Relaxed structures: F-43m BeTe(110) on Fm-3m Mg2Sn(110)

3 cells of BeTe(110) on 2 of Mg2Sn(110), with [1-1-2] along [001]; the film is strained by −2.5% and −2.5% in the plane and +1.5% along its normal. The learned potential PET-MAD placed the film on the substrate, for up to three pairs of terminations. DFT then relaxed up to 6 Å on each side of the interface, with the rest of the substrate held and the rest of the film rigid, and the same atoms of each slab alone.

The interface (30 Be, 40 Mg, 20 Sn and 30 Te atoms), relaxed in r2SCAN+rVV10:
120
Lattice="0 6.7374 0 -9.5282 0 0 0 0 56" pbc="T T F"
Sn -7.144 3.37 6.83
Sn -2.38 3.37 6.83
Mg -9.525 1.825 7.115
Mg -4.761 1.825 7.115
Mg -9.525 4.908 7.116
Mg -4.761 4.908 7.116
Sn -4.766 0 9.325
Sn -0.001 0 9.325
Mg -7.146 1.732 9.298
Mg -2.381 1.732 9.298
Mg -7.143 5.004 9.296
Mg -2.379 5.004 9.296
Mg -4.764 1.684 11.721
Mg 0 1.684 11.721
Sn -7.146 3.369 11.721
Sn -2.382 3.369 11.721
Mg -4.764 5.053 11.721
Mg 0 5.053 11.721
Sn -4.764 0 14.103
Sn 0 0 14.103
Mg -7.146 1.684 14.103
Mg -2.382 1.684 14.103
Mg -7.146 5.053 14.103
Mg -2.382 5.053 14.103
Mg -4.764 1.684 16.485
Mg 0 1.684 16.485
Sn -7.146 3.369 16.485
Sn -2.382 3.369 16.485
Mg -4.764 5.053 16.485
Mg 0 5.053 16.485
Sn -4.764 0 18.867
Sn 0 0 18.867
Mg -7.146 1.684 18.867
Mg -2.382 1.684 18.867
Mg -7.146 5.053 18.867
Mg -2.382 5.053 18.867
Mg -4.764 1.684 21.25
Mg 0 1.684 21.25
Sn -7.146 3.369 21.25
Sn -2.382 3.369 21.25
Mg -4.764 5.053 21.25
Mg 0 5.053 21.25
Sn -4.764 0 23.632
Sn 0 0 23.632
Mg -7.146 1.684 23.632
Mg -2.382 1.684 23.632
Mg -7.146 5.053 23.632
Mg -2.382 5.053 23.632
Mg -0.18 1.921 25.684
Sn -2.403 3.509 25.984
Mg -4.753 4.995 26.038
Mg -4.686 1.564 26.143
Mg -9.514 5.25 26.169
Sn -7.22 3.162 26.293
Mg -7.084 5.46 28.088
Sn -8.881 0.984 28.184
Mg -2.179 1.918 28.379
Sn -4.474 6.491 28.435
Mg -6.263 1.848 28.925
Mg -2.252 4.879 29.051
Be -5.52 5.459 30.722
Be -2.381 2.98 30.799
Te -7.971 5.178 30.773
Te -1.604 0.647 30.929
Be -8.755 0.709 30.856
Te -4.816 3.134 30.898
Te -7.964 1.88 32.825
Te -1.634 4.09 32.836
Te -4.812 6.451 32.831
Be -5.576 1.986 32.892
Be -8.76 4.129 32.85
Be -2.435 6.35 32.943
Be -8.764 0.784 34.865
Te -1.631 0.762 34.897
Te -4.806 3.049 34.9
Be -2.409 3.028 34.878
Te -7.991 5.254 34.858
Be -5.593 5.314 34.852
Te -7.989 1.894 36.892
Be -5.589 1.918 36.893
Te -1.637 4.14 36.892
Be -8.765 4.164 36.893
Te -4.813 6.386 36.892
Be -2.413 6.41 36.893
Be -8.765 0.795 38.919
Te -1.637 0.771 38.919
Te -4.813 3.017 38.919
Be -2.413 3.041 38.919
Te -7.989 5.263 38.919
Be -5.589 5.287 38.919
Te -7.989 1.894 40.945
Be -5.589 1.918 40.946
Te -1.637 4.14 40.945
Be -8.765 4.164 40.946
Te -4.813 6.386 40.945
Be -2.413 6.41 40.946
Be -8.765 0.795 42.972
Te -1.637 0.771 42.972
Te -4.813 3.017 42.972
Be -2.413 3.041 42.972
Te -7.989 5.263 42.972
Be -5.589 5.287 42.972
Te -7.999 1.884 45.002
Be -5.6 1.908 44.964
Te -1.647 4.13 45.002
Be -8.776 4.154 44.964
Te -4.823 6.375 45.002
Be -2.424 6.4 44.964
Te -1.643 0.768 46.977
Te -4.819 3.014 46.977
Te -7.995 5.26 46.977
Be -8.762 0.807 47.084
Be -2.41 3.053 47.084
Be -5.586 5.299 47.084
Be -5.839 1.57 48.547
Be -9.015 3.816 48.547
Be -2.663 6.061 48.547
Te -8.072 1.781 49.218
Te -1.72 4.027 49.218
Te -4.896 6.273 49.218

The strained slab of F-43m BeTe(110) alone (30 Be and 30 Te atoms), relaxed in r2SCAN+rVV10:
60
Lattice="0 6.7374 0 -9.5282 0 0 0 0 32" pbc="T T F"
Te -1.995 0.515 6.716
Te -5.17 2.761 6.713
Te -8.346 5.007 6.714
Be -9.289 0.306 7.387
Be -2.937 2.551 7.386
Be -6.113 4.796 7.386
Be -5.86 1.788 8.848
Be -9.037 4.032 8.849
Be -2.684 6.278 8.848
Te -8.269 1.748 8.954
Te -1.917 3.993 8.953
Te -5.093 6.242 8.954
Te -1.92 0.621 10.93
Te -5.098 2.867 10.931
Te -8.272 5.111 10.93
Be -9.048 0.646 10.968
Be -2.697 2.893 10.969
Be -5.872 5.139 10.967
Te -8.263 1.752 12.961
Be -5.863 1.775 12.962
Be -9.039 4.021 12.962
Te -1.911 3.998 12.961
Te -5.087 6.244 12.961
Be -2.687 6.267 12.962
Te -1.911 0.629 14.987
Be -9.039 0.652 14.988
Te -5.087 2.875 14.987
Be -2.687 2.898 14.988
Te -8.263 5.121 14.987
Be -5.863 5.144 14.988
Te -8.263 1.752 17.014
Be -5.863 1.775 17.015
Be -9.039 4.021 17.015
Te -1.911 3.998 17.014
Te -5.087 6.244 17.014
Be -2.687 6.267 17.015
Te -1.911 0.629 19.04
Be -9.039 0.652 19.041
Te -5.087 2.875 19.04
Be -2.687 2.898 19.041
Te -8.263 5.121 19.04
Be -5.863 5.144 19.041
Be -5.874 1.766 21.033
Be -9.05 4.011 21.033
Be -2.698 6.257 21.033
Te -8.273 1.741 21.07
Te -1.921 3.987 21.07
Te -5.097 6.233 21.07
Te -1.917 0.626 23.045
Te -5.093 2.872 23.045
Te -8.269 5.117 23.045
Be -9.036 0.665 23.153
Be -2.684 2.91 23.153
Be -5.86 5.156 23.153
Be -6.113 1.427 24.616
Be -9.289 3.673 24.616
Be -2.937 5.919 24.616
Te -8.346 1.639 25.287
Te -1.994 3.884 25.287
Te -5.17 6.13 25.287
